Relaxed structures from a DFT study of a free-standing 2.33 nm thick (110) film of IrAl (Pm-3m); 11 atomic layers

They can include metastable forms, forms that only their symmetry keeps from distorting, and reference structures, such as a clean host or a free molecule. Many lattices were held, and may come from another functional.

A film (11 Al and 11 Ir atoms), relaxed in PBEsol:
22
Lattice="2.994 0 0 0 4.2341 0 0 0 36.2" pbc="T T F"
Al 1.497 2.117 7.374
Ir 0 0 7.626
Al 1.497 0 9.604
Ir 0 2.117 9.698
Al 1.497 2.117 11.738
Ir 0 0 11.783
Al 1.497 0 13.861
Ir 0 2.117 13.888
Ir 0 0 15.994
Al 1.497 2.117 15.982
Al 1.497 0 18.1
Ir 0 2.117 18.1
Ir 0 0 20.206
Al 1.497 2.117 20.218
Al 1.497 0 22.339
Ir 0 2.117 22.312
Ir 0 0 24.417
Al 1.497 2.117 24.462
Ir 0 2.117 26.502
Al 1.497 0 26.596
Ir 0 0 28.574
Al 1.497 2.117 28.826

A film (11 Al and 11 Ir atoms), relaxed in r2SCAN:
22
Lattice="2.994 0 0 0 4.2341 0 0 0 36.2" pbc="T T F"
Al 1.497 2.117 7.389
Ir 0 0 7.614
Al 1.497 0 9.595
Ir 0 2.117 9.698
Al 1.497 2.117 11.737
Ir 0 0 11.781
Al 1.497 0 13.86
Ir 0 2.117 13.889
Ir 0 0 15.994
Al 1.497 2.117 15.981
Al 1.497 0 18.1
Ir 0 2.117 18.1
Ir 0 0 20.206
Al 1.497 2.117 20.219
Al 1.497 0 22.34
Ir 0 2.117 22.311
Ir 0 0 24.419
Al 1.497 2.117 24.463
Ir 0 2.117 26.502
Al 1.497 0 26.605
Ir 0 0 28.586
Al 1.497 2.117 28.811
